Relaxed structures: I41md TaP(001) on Ia-3 In2O3(100)

9 cells of TaP(001) on 1 of In2O3(100), with [010] along [001]; the film is strained by +2.0% and +2.0% in the plane and −1.5% along its normal. The learned potential PET-MAD placed the film on the substrate, for up to three pairs of terminations. DFT then relaxed up to 6 Å on each side of the interface, with the rest of the substrate held and the rest of the film rigid, and the same atoms of each slab alone.

The interface (64 In, 96 O, 45 P and 45 Ta atoms), relaxed in r2SCAN+rVV10:
250
Lattice="10.1503 0 0 0 10.1503 0 0 0 50.4" pbc="T T F"
O 9.063 6.175 7.522
In 9.81 7.582 8.73
In 8.007 5.124 8.939
In 4.911 7.549 9.048
O 1.586 8.314 9.174
In 2.464 0.05 9.262
O 6.762 7.004 9.282
O 3.758 1.6 9.627
O 9.254 3.575 9.737
O 6.848 0.972 9.821
O 3.711 6.112 9.828
O 8.887 9.05 9.818
O 6.502 4.15 10.011
O 4.014 9.008 10.129
O 1.096 1.173 10.272
O 9.12 6.37 10.401
In 7.719 2.528 10.848
In 5.231 0.528 10.963
In 2.558 7.486 11.076
In 7.685 7.775 11.125
In 2.567 2.405 11.193
In 5.186 5.231 11.161
In 10.078 9.917 11.247
In 10.044 4.728 11.273
O 6.163 8.992 12.043
O 9.011 1.278 12.136
O 3.969 3.799 12.065
O 1.167 6.225 12.084
O 1.588 8.976 12.328
O 3.58 1.018 12.443
O 1.238 3.496 12.436
O 6.661 6.248 12.381
O 6.303 1.668 12.504
O 8.538 3.937 12.507
O 3.912 6.586 12.529
O 8.939 8.676 12.661
In 7.537 0.091 13.306
In 2.576 5.068 13.315
In 0.34 7.61 13.644
In 5.429 7.638 13.612
In 4.767 2.494 13.663
In 9.784 2.545 13.662
In 7.593 5.089 13.979
In 2.547 10.12 13.969
O 1.201 1.568 14.742
O 6.276 3.507 14.742
O 8.949 6.643 14.742
O 3.874 8.582 14.742
O 8.582 1.111 14.832
O 3.507 3.964 14.832
O 1.568 6.186 14.832
O 6.643 9.04 14.832
O 3.964 1.201 15.2
O 9.04 3.874 15.2
O 6.186 6.276 15.2
O 1.111 8.949 15.2
In 0 0.34 16.169
In 2.538 2.538 16.169
In 7.613 2.538 16.169
In 5.075 4.735 16.169
In 0 5.415 16.169
In 2.538 7.613 16.169
In 7.613 7.613 16.169
In 5.075 9.81 16.169
O 6.186 1.201 17.139
O 1.111 3.874 17.139
O 3.964 6.276 17.139
O 9.04 8.949 17.139
O 1.568 1.111 17.506
O 6.643 3.964 17.506
O 8.582 6.186 17.506
O 3.507 9.04 17.506
O 8.949 1.568 17.596
O 3.874 3.507 17.596
O 1.201 6.643 17.596
O 6.276 8.582 17.596
In 7.613 0 18.366
In 2.538 5.075 18.366
In 0.34 2.538 18.707
In 5.415 2.538 18.707
In 4.735 7.613 18.707
In 9.81 7.613 18.707
In 2.538 0 19.047
In 7.613 5.075 19.047
O 3.874 1.568 19.817
O 8.949 3.507 19.817
O 6.276 6.643 19.817
O 1.201 8.582 19.817
O 6.643 1.111 19.907
O 1.568 3.964 19.907
O 3.507 6.186 19.907
O 8.582 9.04 19.907
O 1.111 1.201 20.275
O 6.186 3.874 20.275
O 9.04 6.276 20.275
O 3.964 8.949 20.275
In 5.075 0.34 21.244
In 2.538 2.538 21.244
In 7.613 2.538 21.244
In 0 4.735 21.244
In 5.075 5.415 21.244
In 2.538 7.613 21.244
In 7.613 7.613 21.244
In 0 9.81 21.244
O 9.04 1.201 22.214
O 3.964 3.874 22.214
O 1.111 6.276 22.214
O 6.186 8.949 22.214
O 3.507 1.111 22.581
O 8.582 3.964 22.581
O 6.643 6.186 22.581
O 1.568 9.04 22.581
O 6.276 1.568 22.671
O 1.201 3.507 22.671
O 3.874 6.643 22.671
O 8.949 8.582 22.671
In 2.529 5.103 23.407
In 7.593 10.13 23.445
In 4.748 2.536 23.741
In 9.821 2.503 23.711
In 0.339 7.646 23.84
In 5.407 7.624 23.799
In 7.657 5.144 24.141
In 2.562 10.123 24.095
O 1.185 1.492 24.754
O 8.606 1.101 24.91
O 3.507 3.957 24.853
O 3.814 8.548 24.864
O 6.307 3.572 24.956
O 1.579 6.26 25.015
O 6.59 9.025 25.01
O 4.031 1.175 25.25
O 8.972 6.677 25.244
O 9.052 3.888 25.288
O 1.105 8.899 25.449
O 6.276 6.31 25.467
In 2.52 2.488 26.117
In 7.669 2.483 26.181
In 5.011 4.772 26.181
In 0.138 5.285 26.202
In 10.149 0.325 26.325
In 2.613 7.732 26.447
In 5.022 9.809 26.376
In 7.509 7.744 26.539
O 3.768 6.151 27.065
O 6.312 1.298 27.246
O 1.347 3.978 27.169
O 8.614 9.306 27.234
O 1.721 1.019 27.41
O 4.064 3.291 27.396
O 9.11 1.889 27.602
In 2.932 4.881 28.441
In 7.762 0.454 28.644
In 4.727 1.845 28.693
O 2.299 7.805 28.753
O 6.318 7.751 28.814
In 0.693 2.173 28.857
O 6.095 4.368 28.873
O 9.258 7.08 28.943
O 0.499 4.287 29.598
Ta 9.239 7.637 30.635
Ta 2.419 7.69 30.565
Ta 5.893 7.726 30.574
Ta 5.869 4.294 30.656
Ta 5.885 0.932 31.043
Ta 2.429 1.002 30.95
Ta 2.259 4.298 30.963
Ta 9.324 4.308 30.962
Ta 9.198 0.911 31.076
P 4.132 6.006 31.581
P 7.504 6.02 31.643
P 0.785 9.365 31.641
P 4.119 9.353 31.605
P 4.108 2.686 31.736
P 7.538 2.668 31.726
P 7.523 9.286 31.712
P 0.753 6.11 31.797
P 0.723 2.572 31.912
Ta 5.817 2.618 33.627
Ta 2.469 6.012 33.613
Ta 5.818 6.023 33.581
Ta 9.186 6.015 33.64
Ta 2.45 9.387 33.584
Ta 5.805 9.379 33.591
Ta 9.22 9.375 33.62
Ta 2.467 2.628 33.678
Ta 9.177 2.624 33.698
P 4.136 0.917 34.541
P 7.498 0.915 34.547
P 4.156 4.331 34.538
P 7.486 4.328 34.542
P 0.762 7.705 34.541
P 4.135 7.701 34.518
P 7.501 7.697 34.532
P 0.754 0.913 34.561
P 0.752 4.331 34.559
Ta 0.747 2.623 36.426
Ta 4.13 2.623 36.426
Ta 7.514 2.623 36.426
Ta 0.747 6.006 36.426
Ta 4.13 6.006 36.426
Ta 7.514 6.006 36.426
Ta 0.747 9.39 36.426
Ta 4.13 9.39 36.426
Ta 7.514 9.39 36.426
P 2.439 0.933 37.339
P 5.822 0.933 37.339
P 9.206 0.933 37.339
P 2.439 4.316 37.339
P 5.822 4.316 37.339
P 9.206 4.316 37.339
P 2.439 7.7 37.339
P 5.822 7.7 37.339
P 9.206 7.7 37.339
Ta 0.746 0.94 39.202
Ta 4.129 0.94 39.202
Ta 7.513 0.94 39.202
Ta 0.746 4.323 39.202
Ta 4.129 4.323 39.202
Ta 7.513 4.323 39.202
Ta 0.746 7.706 39.202
Ta 4.129 7.706 39.202
Ta 7.513 7.706 39.202
P 2.437 2.631 40.137
P 5.82 2.631 40.137
P 9.204 2.631 40.137
P 2.437 6.014 40.137
P 5.82 6.014 40.137
P 9.204 6.014 40.137
P 2.437 9.398 40.137
P 5.82 9.398 40.137
P 9.204 9.398 40.137
Ta 2.429 0.942 42.074
Ta 5.813 0.942 42.074
Ta 9.196 0.942 42.074
Ta 2.429 4.326 42.074
Ta 5.813 4.326 42.074
Ta 9.196 4.326 42.074
Ta 2.429 7.709 42.074
Ta 5.813 7.709 42.074
Ta 9.196 7.709 42.074
P 0.738 2.631 42.94
P 4.122 2.631 42.94
P 7.505 2.631 42.94
P 0.738 6.015 42.94
P 4.122 6.015 42.94
P 7.505 6.015 42.94
P 0.738 9.398 42.94
P 4.122 9.398 42.94
P 7.505 9.398 42.94

The strained slab of I41md TaP(001) alone (45 P and 45 Ta atoms), relaxed in r2SCAN+rVV10:
90
Lattice="10.1503 0 0 0 10.1503 0 0 0 25.6" pbc="T T F"
Ta 2.446 0.98 6.778
Ta 5.829 0.98 6.778
Ta 9.213 0.98 6.778
Ta 2.446 4.363 6.778
Ta 5.829 4.363 6.778
Ta 9.213 4.363 6.778
Ta 2.446 7.747 6.778
Ta 5.829 7.747 6.778
Ta 9.213 7.747 6.778
P 0.754 2.671 7.453
P 4.138 2.671 7.453
P 7.521 2.671 7.453
P 0.754 6.055 7.453
P 4.138 6.055 7.453
P 7.521 6.055 7.453
P 0.754 9.438 7.453
P 4.138 9.438 7.453
P 7.521 9.438 7.453
Ta 2.446 2.671 9.373
Ta 5.83 2.671 9.373
Ta 9.213 2.671 9.373
Ta 2.446 6.054 9.373
Ta 5.83 6.054 9.373
Ta 9.213 6.054 9.373
Ta 2.446 9.438 9.373
Ta 5.83 9.438 9.373
Ta 9.213 9.438 9.373
P 0.754 0.979 10.307
P 4.138 0.979 10.307
P 7.521 0.979 10.307
P 0.754 4.363 10.307
P 4.138 4.363 10.307
P 7.521 4.363 10.307
P 0.754 7.746 10.307
P 4.138 7.746 10.307
P 7.521 7.746 10.307
Ta 0.755 2.671 12.192
Ta 4.138 2.671 12.192
Ta 7.521 2.671 12.192
Ta 0.755 6.054 12.192
Ta 4.138 6.054 12.192
Ta 7.521 6.054 12.192
Ta 0.755 9.438 12.192
Ta 4.138 9.438 12.192
Ta 7.521 9.438 12.192
P 2.446 0.98 13.106
P 5.83 0.98 13.106
P 9.213 0.98 13.106
P 2.446 4.364 13.106
P 5.83 4.364 13.106
P 9.213 4.364 13.106
P 2.446 7.747 13.106
P 5.83 7.747 13.106
P 9.213 7.747 13.106
Ta 0.753 0.987 14.968
Ta 4.137 0.987 14.968
Ta 7.52 0.987 14.968
Ta 0.753 4.371 14.968
Ta 4.137 4.371 14.968
Ta 7.52 4.371 14.968
Ta 0.753 7.754 14.968
Ta 4.137 7.754 14.968
Ta 7.52 7.754 14.968
P 2.444 2.679 15.903
P 5.828 2.679 15.903
P 9.211 2.679 15.903
P 2.444 6.062 15.903
P 5.828 6.062 15.903
P 9.211 6.062 15.903
P 2.444 9.446 15.903
P 5.828 9.446 15.903
P 9.211 9.446 15.903
Ta 2.437 0.99 17.84
Ta 5.82 0.99 17.84
Ta 9.204 0.99 17.84
Ta 2.437 4.373 17.84
Ta 5.82 4.373 17.84
Ta 9.204 4.373 17.84
Ta 2.437 7.757 17.84
Ta 5.82 7.757 17.84
Ta 9.204 7.757 17.84
P 0.746 2.679 18.706
P 4.129 2.679 18.706
P 7.513 2.679 18.706
P 0.746 6.062 18.706
P 4.129 6.062 18.706
P 7.513 6.062 18.706
P 0.746 9.446 18.706
P 4.129 9.446 18.706
P 7.513 9.446 18.706

The interface (64 In, 96 O, 45 P and 45 Ta atoms), relaxed in r2SCAN+rVV10:
250
Lattice="10.1503 0 0 0 10.1503 0 0 0 50.4" pbc="T T F"
O 6.409 3.886 7.345
O 8.836 6.259 7.344
In 5.575 2.577 8.553
In 7.619 5.078 8.576
In 9.663 7.572 8.554
In 2.544 0 9.105
O 3.721 1.761 9.247
O 1.368 8.387 9.244
O 6.556 1.081 9.611
O 8.963 3.626 9.587
O 6.267 6.527 9.584
O 8.681 9.07 9.608
O 1.162 1.143 10.092
O 3.92 9.009 10.097
O 6.185 3.774 10.195
O 9.039 6.376 10.192
In 7.704 2.471 10.857
In 7.526 7.684 10.854
In 5.189 0.315 10.959
In 2.545 2.448 11.008
In 9.93 4.764 11.04
In 5.3 5.39 11.036
In 2.536 7.704 11.009
In 10.041 9.839 10.958
O 3.901 3.886 11.872
O 1.177 6.267 11.874
O 9.044 1.218 11.958
O 6.186 8.935 11.958
O 1.169 3.529 12.211
O 3.909 6.622 12.212
O 3.561 1.08 12.264
O 1.516 9.072 12.264
O 6.309 1.545 12.415
O 8.54 3.906 12.391
O 6.691 6.246 12.389
O 8.921 8.608 12.415
In 2.538 5.075 13.12
In 7.613 0.001 13.174
In 4.769 2.532 13.478
In 9.796 2.534 13.495
In 0.306 7.62 13.479
In 5.43 7.617 13.494
In 2.538 0 13.838
In 7.613 5.076 13.868
O 1.201 1.568 14.596
O 6.276 3.507 14.596
O 8.949 6.643 14.596
O 3.874 8.582 14.596
O 8.582 1.111 14.686
O 3.507 3.964 14.686
O 1.568 6.186 14.686
O 6.643 9.04 14.686
O 3.964 1.201 15.053
O 9.04 3.874 15.053
O 6.186 6.276 15.053
O 1.111 8.949 15.053
In 0 0.34 16.023
In 2.538 2.538 16.023
In 7.613 2.538 16.023
In 5.075 4.735 16.023
In 0 5.415 16.023
In 2.538 7.613 16.023
In 7.613 7.613 16.023
In 5.075 9.81 16.023
O 6.186 1.201 16.992
O 1.111 3.874 16.992
O 3.964 6.276 16.992
O 9.04 8.949 16.992
O 1.568 1.111 17.36
O 8.949 1.568 17.45
O 3.874 3.507 17.45
O 6.643 3.964 17.36
O 8.582 6.186 17.36
O 1.201 6.643 17.45
O 6.276 8.582 17.45
O 3.507 9.04 17.36
In 7.613 0 18.22
In 2.538 5.075 18.22
In 0.34 2.538 18.56
In 5.415 2.538 18.56
In 4.735 7.613 18.56
In 9.81 7.613 18.56
In 2.538 0 18.901
In 7.613 5.075 18.901
O 3.874 1.568 19.671
O 8.949 3.507 19.671
O 6.276 6.643 19.671
O 1.201 8.582 19.671
O 6.643 1.111 19.761
O 1.568 3.964 19.761
O 3.507 6.186 19.761
O 8.582 9.04 19.761
O 1.111 1.201 20.128
O 6.186 3.874 20.128
O 9.04 6.276 20.128
O 3.964 8.949 20.128
In 5.075 0.34 21.098
In 2.538 2.538 21.098
In 7.613 2.538 21.098
In 0 4.735 21.098
In 5.075 5.415 21.098
In 2.538 7.613 21.098
In 7.613 7.613 21.098
In 0 9.81 21.098
O 9.04 1.201 22.068
O 3.964 3.874 22.068
O 1.111 6.276 22.068
O 6.186 8.949 22.068
O 3.507 1.111 22.435
O 8.582 3.964 22.435
O 6.643 6.186 22.435
O 1.568 9.04 22.435
O 6.276 1.568 22.525
O 1.201 3.507 22.525
O 3.874 6.643 22.525
O 8.949 8.582 22.525
In 7.613 0.001 23.248
In 2.537 5.075 23.269
In 4.704 2.52 23.637
In 9.851 2.516 23.646
In 0.368 7.63 23.64
In 5.375 7.635 23.642
In 7.617 5.077 23.985
In 2.534 10.149 23.987
O 8.633 1.078 24.757
O 1.238 1.573 24.782
O 6.243 3.531 24.84
O 3.443 3.917 24.786
O 1.626 6.23 24.792
O 3.83 8.572 24.774
O 6.59 9.073 24.753
O 8.985 6.621 24.855
O 3.986 1.182 25.185
O 8.988 3.879 25.237
O 6.241 6.274 25.23
O 1.081 8.964 25.192
In 7.532 2.345 26.026
In 4.913 4.819 26.028
In 0.165 5.333 26.048
In 7.682 7.807 26.031
In 0.029 0.35 26.225
In 5.032 9.794 26.213
In 2.651 2.387 26.34
In 2.419 7.744 26.336
O 6.262 1.092 27.076
O 1.15 3.791 27.124
O 3.933 6.351 27.118
O 8.939 9.064 27.087
O 8.854 1.716 27.507
O 4.049 3.603 27.496
O 1.053 6.522 27.528
O 6.34 8.441 27.493
O 1.478 1.091 27.606
O 3.566 9.065 27.588
In 2.559 5.05 28.136
In 7.586 0.001 28.354
In 0.244 2.472 28.629
In 4.795 7.699 28.63
O 2.576 3.528 29.743
O 2.632 6.5 29.753
Ta 4.069 3.349 30.977
Ta 1.156 6.676 31.007
Ta 7.82 3.314 31.08
Ta 7.619 6.686 31.102
Ta 4.373 10.038 31.134
Ta 0.905 10.123 31.132
Ta 1.024 3.33 31.165
Ta 4.228 6.668 31.155
Ta 7.703 10.079 31.204
P 6 1.683 31.786
P 5.984 4.944 31.826
P 9.433 5.058 31.847
P 9.416 8.339 31.791
P 9.412 1.621 31.935
P 6.007 8.372 31.923
P 2.633 1.543 31.952
P 2.628 8.466 31.958
P 2.626 5.005 32.146
Ta 0.929 1.609 33.831
Ta 4.342 1.615 33.79
Ta 7.7 1.636 33.781
Ta 7.705 5.001 33.758
Ta 0.921 8.387 33.797
Ta 4.334 8.39 33.824
Ta 7.708 8.361 33.784
Ta 0.893 5.005 33.878
Ta 4.37 4.993 33.87
P 6.027 3.3 34.73
P 9.38 3.309 34.734
P 6.031 6.688 34.733
P 9.384 6.701 34.732
P 2.633 10.075 34.749
P 6.03 10.086 34.72
P 9.379 10.064 34.721
P 2.635 3.294 34.753
P 2.631 6.706 34.753
Ta 2.632 1.616 36.615
Ta 6.016 1.616 36.615
Ta 9.399 1.616 36.615
Ta 2.632 4.999 36.615
Ta 6.016 4.999 36.615
Ta 9.399 4.999 36.615
Ta 2.632 8.383 36.615
Ta 6.016 8.383 36.615
Ta 9.399 8.383 36.615
P 0.94 3.309 37.529
P 4.324 3.309 37.529
P 7.707 3.309 37.529
P 0.94 6.692 37.529
P 4.324 6.692 37.529
P 7.707 6.692 37.529
P 0.94 10.076 37.529
P 4.324 10.076 37.529
P 7.707 10.076 37.529
Ta 2.631 3.316 39.392
Ta 6.014 3.316 39.392
Ta 9.398 3.316 39.392
Ta 2.631 6.699 39.392
Ta 6.014 6.699 39.392
Ta 9.398 6.699 39.392
Ta 2.631 10.083 39.392
Ta 6.014 10.083 39.392
Ta 9.398 10.083 39.392
P 0.939 1.624 40.327
P 4.322 1.624 40.327
P 7.705 1.624 40.327
P 0.939 5.007 40.327
P 4.322 5.007 40.327
P 7.705 5.007 40.327
P 0.939 8.391 40.327
P 4.322 8.391 40.327
P 7.705 8.391 40.327
Ta 0.931 3.319 42.264
Ta 4.314 3.319 42.264
Ta 7.698 3.319 42.264
Ta 0.931 6.702 42.264
Ta 4.314 6.702 42.264
Ta 7.698 6.702 42.264
Ta 0.931 10.085 42.264
Ta 4.314 10.085 42.264
Ta 7.698 10.085 42.264
P 2.623 1.624 43.129
P 6.007 1.624 43.129
P 9.39 1.624 43.129
P 2.623 5.008 43.129
P 6.007 5.008 43.129
P 9.39 5.008 43.129
P 2.623 8.391 43.129
P 6.007 8.391 43.129
P 9.39 8.391 43.129
